Relaxed structures: BiTi on amorphous Al2O3

The learned potential PET-MAD made the oxide and the electrode by melting and quenching. DFT then relaxed the atoms toward forces of 0.1 eV/Å.

A periodic stack of oxide and electrode (Al58Bi23O87Ti23), relaxed in r2SCAN:
191
Lattice="10.5 0 0 0 10.5 0 0 0 27.8242" pbc="T T T"
O 6.767 3.36 0.236
O 9.532 4.332 0.244
O 4.042 4.069 0.293
Al 3.326 5.766 0.274
O 6.8 5.858 0.402
O 4.639 1.181 0.534
Al 6.38 1.665 0.519
Al 3.42 2.468 0.805
O 2.417 9.657 0.77
Al 4.195 9.904 0.76
O 1.628 5.845 0.974
Al 1.721 7.836 1.047
Al 7.925 4.647 1.057
Al 6.226 7.481 1.14
Al 0.141 5.098 1.42
O 10.401 8.147 1.399
O 4.569 6.539 1.479
O 0.569 0.869 1.634
O 5.567 9.292 1.712
O 6.879 1.267 2.177
O 9.248 5.967 2.162
O 2.868 2.292 2.498
O 0.696 3.945 2.598
O 7.212 7.577 2.625
O 8.688 9.675 2.645
Al 1.077 2.235 2.664
O 7.816 4.045 2.707
O 2.509 7.624 2.66
Al 9.066 7.811 2.711
Al 6.894 10.004 2.72
Al 10.226 0.001 2.982
Al 3.837 6.413 3.12
Al 6.891 2.689 3.283
O 3.143 4.853 3.655
Al 8.555 5.369 3.83
O 5.307 3.027 3.909
O 0.11 1.464 3.962
Al 3.551 3.043 4.076
Al 1.727 8.057 4.131
O 0.453 9.261 4.062
Al 1.279 4.735 4.238
O 6.424 9.525 4.319
O 9.064 7.177 4.364
O 4.776 7.265 4.372
Al 6.594 7.57 4.37
O 6.971 5.78 4.648
O 9.924 4.632 4.715
O 7.539 2.113 4.753
O 1.417 6.465 4.834
O 1.856 3.131 4.934
O 2.764 8.871 5.252
O 4.117 1.5 5.419
Al 0.688 1.932 5.603
Al 5.824 2.234 5.686
Al 0.312 9.645 5.906
Al 3.356 10.458 5.889
O 9.355 0.017 5.978
Al 8.402 1.428 6.114
Al 8.862 7.309 6.148
Al 4.166 7.714 6.057
O 7.322 8.157 6.121
Al 6.442 9.713 6.105
O 1.577 0.457 6.161
Al 6.574 5.321 6.372
O 9.743 2.621 6.504
Al 9.708 4.441 6.491
O 4.74 9.409 6.512
O 6.159 3.675 6.563
O 0.012 7.988 6.59
O 6.77 0.85 6.656
Al 1.28 6.626 6.68
O 8.393 5.652 6.787
O 5.316 6.471 6.902
O 0.626 5.126 7.131
O 2.921 7 7.089
Ti 4.21 6.31 8.562
Bi 2.885 3.975 9.48
Bi 0.851 0.1 9.689
Bi 1.91 7.346 10.05
Bi 6.002 4.678 10.13
Bi 5.414 8.262 10.188
Bi 4.888 1.19 10.276
Bi 9.519 6.235 10.478
Bi 9.076 9.29 11.202
Ti 2.214 1.969 11.393
Bi 9.757 2.545 11.497
Ti 2.951 9.671 11.462
Ti 1.339 4.893 11.823
Ti 4.028 6.098 11.876
Ti 0.754 7.617 12.801
Ti 6.625 4.091 12.896
Ti 0.69 0.115 12.959
Bi 6.367 1.11 13.009
Bi 6.675 6.884 13.243
Bi 3.732 3.671 13.306
Ti 1.07 2.796 13.819
Bi 3.52 8.182 13.807
Ti 3.196 0.849 13.869
Bi 9.686 5.104 13.857
Ti 8.686 2.29 14.406
Ti 1.923 5.694 14.446
Ti 6.082 9.456 14.722
Bi 9.088 9.525 14.748
Ti 4.793 5.633 15.14
Ti 5.734 2.6 15.502
Ti 7.449 4.74 15.501
Ti 1.323 8.782 15.506
Ti 0.835 1.039 15.761
Ti 2.989 3.145 15.998
Ti 10.313 6.712 16.17
Ti 0.217 3.863 16.262
Bi 3.791 0.016 16.532
Bi 6.137 7.536 17.039
Ti 6.825 10.368 17.033
Bi 2.463 5.891 17.252
Bi 8.538 2.28 17.375
Ti 5.516 4.722 17.444
Bi 9.908 9.327 17.68
Bi 8.483 5.535 18.113
Bi 1.544 2.272 18.32
Bi 5.148 2.118 18.419
O 4.09 8.464 20.672
O 7.05 7.137 20.869
O 1.783 10.462 20.898
O 2.089 5.034 21.036
O 0.225 2.466 21.113
Al 5.442 7.613 21.279
O 9.696 9.955 21.321
Al 0.334 0.753 21.397
O 6.561 2.926 21.36
O 4.972 5.695 21.393
Al 2.767 9.206 21.461
O 9.93 7 21.639
Al 0.978 6.213 21.713
Al 1.281 3.564 21.819
Al 6.231 4.517 21.889
Al 3.594 4.839 22.121
Al 8.182 6.773 22.064
O 2.033 7.557 22.166
Al 9.924 8.689 22.404
O 2.881 3.185 22.479
O 7.613 0.426 22.745
Al 6.569 1.84 22.703
O 5.743 8.738 22.725
O 7.563 5.28 22.877
O 0.578 4.876 22.952
O 8.406 8.123 23.224
O 2.981 9.884 23.172
O 0.151 1.047 23.334
O 5.138 3.916 23.269
O 5.057 1.12 23.451
Al 7.26 9.403 23.591
Al 3.838 2.377 23.745
O 3.5 5.735 23.717
Al 8.937 1.142 23.771
Al 2.651 7.277 23.793
O 0.491 9.021 23.784
Al 4.657 9.698 23.794
O 7.845 2.617 23.895
Al 1.501 0.072 24.141
Al 7.744 4.317 24.39
O 2.446 1.526 24.623
Al 0.461 5.255 24.648
O 3.794 8.21 24.744
Al 4.673 4.837 24.789
O 1.278 6.812 24.841
O 6.11 9.563 24.984
O 8.612 10.35 24.983
O 9.276 4.805 25.175
O 3.808 3.395 25.345
Al 0.514 8.387 25.426
O 6.363 4.623 25.52
Al 2.274 2.714 25.89
O 1.078 4.042 25.856
O 1.336 9.939 25.964
O 9.576 2.115 26.191
Al 4.002 7.705 26.358
Al 8.817 0.642 26.511
Al 9.904 3.735 26.464
O 4.496 5.943 26.484
O 9.933 7.649 26.503
Al 6.517 9.494 26.663
O 7.14 0.593 27.189
O 4.889 8.971 27.195
Al 5.773 4.707 27.265
O 2.694 7.39 27.429
O 2.112 1.907 27.489
O 9.835 10.228 27.594
Al 1.158 0.234 27.738
O 7.49 8.441 27.767
Al 9.308 8.55 27.786

A periodic stack of oxide and electrode (Al58Bi23O87Ti23), relaxed in r2SCAN:
191
Lattice="10.5 0 0 0 10.5 0 0 0 27.4897" pbc="T T T"
O 1.487 5.298 0.037
O 4.884 2.744 0.242
O 4.297 5.629 0.159
O 10.47 7.775 0.238
O 7.108 4.524 0.311
O 5.955 0.097 0.55
Al 6.05 8.877 0.473
Al 5.463 4.417 0.701
O 0.985 2.037 0.807
O 7.732 8.337 0.88
Al 1.052 3.793 0.993
Al 2.82 5.743 1.172
Al 5.813 1.601 1.292
O 4.662 8.296 1.32
O 0.767 9.995 1.258
Al 8.213 3.896 1.466
O 7.531 2.17 1.634
O 10.004 4.248 1.719
O 2.613 4.104 1.929
O 2.057 7.115 1.972
Al 0.573 8.264 1.981
Al 0.978 0.932 2.276
O 5.225 4.49 2.55
O 9.578 7.236 2.63
Al 8.254 0.993 2.73
Al 7.974 8.028 2.703
O 4.837 1.839 2.831
O 8.001 4.869 2.914
O 6.441 7.119 2.882
Al 3.836 3.381 3.026
Al 4.906 8.005 2.977
O 9.949 1.202 3.062
O 7.86 9.812 3.092
O 2.392 1.113 3.214
Al 9.788 5.478 3.173
Al 6.464 5.468 3.495
Al 3.92 0.576 3.759
Al 2.139 7.066 3.827
O 1.1 8.579 3.792
O 0.984 5.691 3.905
O 3.942 6.868 3.94
O 4.858 9.549 3.86
O 7.853 1.627 4.329
O 3.286 3.64 4.698
O 7.9 7.984 4.787
Al 9.643 1.52 4.917
Al 7.978 9.697 4.916
O 0.33 2.734 4.99
O 9.393 5.289 4.964
O 6.659 5.663 5.23
O 9.575 10.266 5.35
Al 0.459 9.079 5.465
O 4.119 0.67 5.556
Al 1.692 3.407 5.705
Al 0.64 6.107 5.689
Al 8.36 6.557 5.724
O 2.248 6.868 5.722
Al 5.139 9.692 5.7
Al 7.136 1.805 5.945
Al 4.008 6.742 5.854
O 6.738 10.497 5.955
O 10.131 7.517 6.054
O 1.604 10.156 6.169
O 5.948 3.062 6.345
Al 4.208 3.447 6.258
O 4.876 8.143 6.323
O 8.731 2.445 6.439
Al 9.448 4.074 6.352
O 0.698 4.602 6.647
O 4.539 5.174 6.634
Al 2.799 0.691 6.819
O 2.761 2.542 6.85
Al 6.409 4.877 6.862
O 8.204 5.24 7.094
O 3.582 0.171 8.265
Bi 0.377 10.075 9.36
Ti 3.161 10.09 9.936
Bi 5.714 1.585 10.007
Bi 6.346 4.811 10.1
Bi 3.029 7.128 10.085
Bi 9.235 1.877 10.301
Bi 3.195 3.378 10.777
Bi 8.53 7.135 10.902
Bi 5.523 8.874 10.892
Ti 0.757 8.115 11.297
Bi 0.127 4.237 11.678
Ti 1.525 1.073 11.829
Ti 8.895 9.826 11.766
Ti 4.575 5.768 12.279
Ti 4.136 1.063 12.523
Ti 7.881 4.87 12.759
Ti 3.163 8.792 12.814
Bi 7.036 1.37 12.86
Ti 9.873 1.881 13.416
Ti 6.444 7.928 13.411
Ti 2.503 3.312 13.634
Bi 1.804 6.33 13.577
Ti 9.15 7.399 13.681
Bi 0.45 9.685 13.654
Bi 5.324 3.902 14.269
Ti 8.163 10.041 14.622
Ti 9.99 4.971 14.729
Ti 2.368 0.793 14.818
Ti 4.347 6.707 14.967
Ti 8.017 2.892 15.071
Ti 7.271 5.896 15.084
Bi 4.624 9.588 15.214
Ti 1.86 8.299 15.859
Bi 0.441 2.674 16.003
Ti 6.754 8.236 16.289
Ti 10.275 10.441 16.31
Bi 9.53 7.496 16.62
Bi 3.951 2.26 16.805
Bi 2.3 5.766 17.122
Bi 7.781 0.809 17.296
Bi 8.524 4.435 17.444
Bi 5.547 5.713 17.576
Bi 2.116 10.398 17.888
Ti 3.837 8.1 18.116
Ti 5.235 0.043 18.261
Bi 6.634 8.224 19.131
O 3.295 7.97 20.093
O 5.19 0.394 20.267
O 9.236 3.247 20.656
O 1.849 5.255 20.665
Al 4.246 9.365 20.813
Al 2.162 6.894 20.862
O 0.58 7.824 20.976
O 6.299 3.158 21.102
Al 7.91 4.08 21.194
O 8.054 5.927 21.231
Al 6.309 1.317 21.28
O 1.202 2.395 21.257
O 2.676 10.29 21.281
O 10.328 0.204 21.442
Al 1.081 9.494 21.526
Al 9.982 2.015 21.578
O 3.537 2.958 21.618
Al 9.393 7.161 21.555
O 7.963 1.033 21.729
Al 1.96 3.917 21.655
Al 2.547 1.437 21.893
Al 4.962 3.882 22.019
O 8.459 8.52 21.97
O 5.129 5.659 22.103
Al 8.837 10.137 22.277
O 4.779 8.829 22.476
Al 6.851 5.951 22.583
O 2.646 6.997 22.658
O 5.49 1.027 22.866
O 7.584 4.329 23.029
O 10.067 6.561 23.098
Al 4.409 7.132 23.202
O 10.061 2.69 23.347
O 1.033 9.098 23.279
O 2 4.08 23.498
Al 1.15 7.367 23.54
O 1.903 1.173 23.554
O 4.951 3.601 23.829
O 6.307 7.046 23.805
Al 5.088 10.049 23.927
O 9.38 10.477 23.95
Al 5.839 2.124 24.236
Al 8.663 3.418 24.169
Al 0.642 0.015 24.388
Al 1.187 2.636 24.377
Al 3.453 4.337 24.552
O 6.796 9.732 24.594
O 7.561 2.058 24.757
O 3.988 6.046 24.816
Al 9.603 6.235 24.817
O 3.973 9.037 24.875
Al 6.949 8.03 25.073
Al 8.148 0.339 25.154
O 9.272 4.623 25.233
O 0.784 6.763 25.176
O 4.897 1.122 25.278
O 0.487 1.538 25.616
O 8.572 7.523 25.595
O 2.857 3.126 25.692
O 1.14 9.655 25.885
Al 2.866 9.396 26.16
Al 4.331 6.908 26.365
Al 3.857 1.865 26.475
O 5.845 7.837 26.45
O 8.805 10.18 26.613
Al 1.199 6.927 26.841
O 2.799 7.708 26.815
O 2.896 0.486 27.017
Al 1.019 0.604 27.093
Al 8.986 8.528 27.119

A periodic stack of oxide and electrode (Al58Bi23O87Ti23), relaxed in r2SCAN:
191
Lattice="10.5 0 0 0 10.5 0 0 0 27.2171" pbc="T T T"
Al 3.699 1.276 0.278
O 4.606 2.822 0.266
Al 9.284 5.362 0.524
O 5.682 7.593 0.475
O 5.034 10.476 0.501
Al 2.062 5.524 0.557
O 8.706 3.656 0.743
Al 4.394 8.841 0.699
Al 6.235 3.266 0.834
Al 9.695 9.678 0.816
Al 6.747 0.053 0.93
O 7.146 1.753 0.954
O 9.859 0.897 1.058
O 0.408 5.131 1.114
O 8.208 6.505 1.091
O 2.315 7.133 1.254
O 1.041 9.406 1.352
Al 1.195 0.842 1.651
O 5.813 4.854 1.745
Al 6.647 6.57 1.715
Al 8.868 2.172 1.789
O 3.028 1.367 2.091
O 2.584 4.58 2.135
O 9.233 8.999 2.338
O 3.902 8.988 2.385
O 0.405 2.526 2.534
Al 0.868 4.246 2.648
O 6.645 9.846 2.574
Al 4.248 4.804 2.71
Al 2.9 7.596 2.851
O 8.049 2.164 3.31
O 4.23 6.473 3.273
O 6.902 7.361 3.312
O 0.878 0.181 3.429
Al 0.242 9.018 3.358
Al 5.085 9.746 3.519
Al 3.656 2.017 3.618
Al 7.94 8.952 3.571
O 5.075 0.969 3.942
O 4.532 3.569 3.921
O 1.533 7.839 3.925
O 0.049 4.614 4.095
Al 0.672 1.743 4.168
Al 6.851 1.462 4.336
Al 5.53 7.057 4.421
O 9.427 8.581 4.616
O 2.242 2.485 4.651
O 5.028 8.635 4.819
O 7.642 10.441 4.933
O 5.903 5.564 5.255
O 10.185 1.375 5.518
O 2.391 5.564 5.494
Al 1.57 7.075 5.646
O 6.51 2.603 5.654
Al 5.25 3.906 5.656
Al 10.135 4.819 5.757
Al 2.354 3.882 5.946
Al 8.893 0.305 6.13
O 10.416 6.534 6.156
Al 9.264 7.877 6.224
O 8.507 4.431 6.361
Al 7.189 5.648 6.522
O 7.709 7.253 6.551
O 3.889 3.602 6.731
O 0.701 3.651 6.665
O 1.77 8.44 6.693
Al 7.493 3.033 7.138
O 9.664 9.441 7.053
Al 0.021 2.082 7.231
O 8.649 1.679 7.309
O 6.229 4.405 7.391
Al 0.923 9.695 7.428
O 1.148 0.846 7.67
Bi 4.765 0.865 8.406
Ti 4.978 3.657 8.781
Bi 8.062 4.659 10
Ti 6.878 1.793 10.179
Bi 10.093 2.309 10.175
Bi 4.986 6.66 10.206
Bi 2.642 4.219 10.593
Ti 4.816 9.546 10.673
Bi 1.982 10.139 10.842
Ti 4.181 1.76 11.057
Bi 7.67 9.707 11.107
Bi 10.394 7.669 11.624
Ti 5.842 3.781 11.767
Ti 0.21 4.841 11.97
Ti 8.439 2.97 12.376
Ti 2.694 7.414 12.367
Ti 1.195 2.253 12.629
Ti 5.828 8.064 12.693
Ti 6.291 1.041 12.906
Ti 3.786 9.982 13.165
Bi 8.175 5.706 13.51
Bi 4.746 5.598 13.597
Ti 2.127 4.648 13.803
Bi 3.9 2.261 13.97
Bi 9.175 1.022 14.238
Ti 0.253 6.722 14.344
Ti 10.11 3.835 14.52
Bi 1.49 9.202 14.625
Ti 6.796 3.388 14.74
Bi 5.849 9.394 15.171
Ti 1.384 1.558 15.378
Ti 3.594 7.346 15.405
Ti 5.33 1.405 16.282
Bi 1.432 5.199 16.544
Bi 6.133 6.055 16.478
Bi 9.18 8.133 16.622
Ti 8.783 5.332 16.84
Ti 3.372 9.923 16.759
Bi 8.42 2.52 16.938
Bi 0.452 0.11 17.716
Bi 2.756 2.171 17.798
Ti 1.385 7.936 17.827
Bi 5.528 3.58 18.203
Bi 4.053 7.562 18.457
O 8.946 5.286 18.838
Bi 5.455 10.463 18.906
Ti 2.763 10.212 19.535
Al 9.648 6.773 19.553
O 0.6 7.833 19.704
Al 9.697 4.143 19.94
O 0.081 2.615 20.217
O 0.274 5.392 20.514
O 2.902 3.902 20.564
O 8.426 7.602 20.632
O 8.526 0.368 20.75
Al 4.596 4.706 20.849
Al 1.785 2.564 20.881
O 6.233 5.685 20.862
O 8.372 3.521 21.035
O 2.053 0.839 21.091
Al 9.202 1.871 21.124
Al 1.061 8.181 21.348
Al 8.643 9.271 21.332
Al 1.822 5.207 21.457
O 3.512 5.958 21.577
O 2.654 8.939 21.608
Al 7.109 4.489 21.821
Al 6.929 7.117 21.766
O 5.583 3.59 22.09
O 10.306 9.188 22.072
O 1.359 3.585 22.434
O 1.371 6.794 22.409
O 5.317 7.713 22.4
Al 3.549 7.503 22.454
O 7.415 8.878 22.547
Al 2.838 0.208 22.562
O 9.608 1.897 22.846
O 3.454 1.922 22.929
O 7.706 5.828 22.952
Al 5.841 9.15 23.304
O 4.305 10.028 23.306
Al 5.175 2.351 23.356
O 6.662 1.432 23.694
Al 10.448 3.237 23.796
Al 2.704 3.414 23.809
Al 10.491 9.335 23.817
O 10.187 5.02 23.879
Al 8.37 1.294 24.034
Al 0.959 6.281 24.149
O 1.521 10.303 24.096
O 2.443 5.189 24.16
O 3.218 7.765 24.23
O 10.128 7.59 24.252
Al 8.814 6.19 24.396
O 9.049 10.16 24.529
O 4.377 3.395 24.597
O 1.37 2.598 24.75
O 8.998 2.623 25.049
Al 3.825 9.425 25.024
O 5.58 8.87 25.096
Al 3.271 6.276 25.336
O 7.756 7.445 25.314
Al 1.904 1.07 25.435
O 5.084 6.019 25.429
O 3.609 0.656 25.618
Al 8.685 8.873 25.776
Al 6.088 7.361 25.897
O 8.953 5.26 25.992
Al 4.796 4.2 26.092
O 1.54 6.683 26.075
Al 8.264 3.661 26.198
O 6.556 3.896 26.398
O 3.166 8.771 26.641
O 10.286 8.768 26.583
O 3.322 5.01 26.711
O 1.832 1.202 27.19
Al 1.491 8.227 27.202
O 7.971 9.698 27.182
